Relaxed surfaces of P2S3 (Pnn2)

Miller indices refer to the conventional cell with roughly a = 10.8 Å, b = 9.7 Å, c = 4.4 Å. A slab's termination, or an adsorbate's site, needn't be the most stable one. Unless it was free, the lattice is the bulk crystal's, which may come from another functional.

A (010) slab (16 P and 24 S atoms), relaxed in r2SCAN+rVV10:
40
Lattice="4.3578 0 0 0 10.8049 0 0 0 30.8842" pbc="T T F"
S 2.56 4.288 6.922
S 2.563 9.087 6.86
P 3.957 10.55 7.514
P 3.957 2.833 7.585
S 0.636 6.684 7.744
S 2.807 1.275 8.506
P 1.784 5.156 8.72
P 1.794 8.238 8.672
S 0.389 9.695 9.309
S 0.372 3.707 9.39
S 0.076 7.028 11.676
S 0.095 1.139 11.862
P 1.487 5.608 12.403
S 2.545 9.515 12.549
P 1.514 2.551 12.558
S 0.359 4.113 13.466
P 3.695 7.954 13.468
P 3.67 0.206 13.615
S 2.28 6.535 14.157
S 2.25 1.621 14.348
S 2.25 9.184 16.536
S 2.28 4.27 16.728
P 3.67 10.598 17.269
P 3.695 2.851 17.417
S 0.359 6.692 17.418
S 2.545 1.29 18.335
P 1.514 8.253 18.327
P 1.487 5.197 18.481
S 0.095 9.666 19.022
S 0.076 3.777 19.209
S 0.372 7.098 21.494
S 0.389 1.11 21.575
P 1.794 2.567 22.212
P 1.784 5.649 22.164
S 2.807 9.53 22.379
S 0.636 4.121 23.14
P 3.957 7.971 23.299
P 3.957 0.255 23.37
S 2.563 1.718 24.025
S 2.56 6.517 23.962
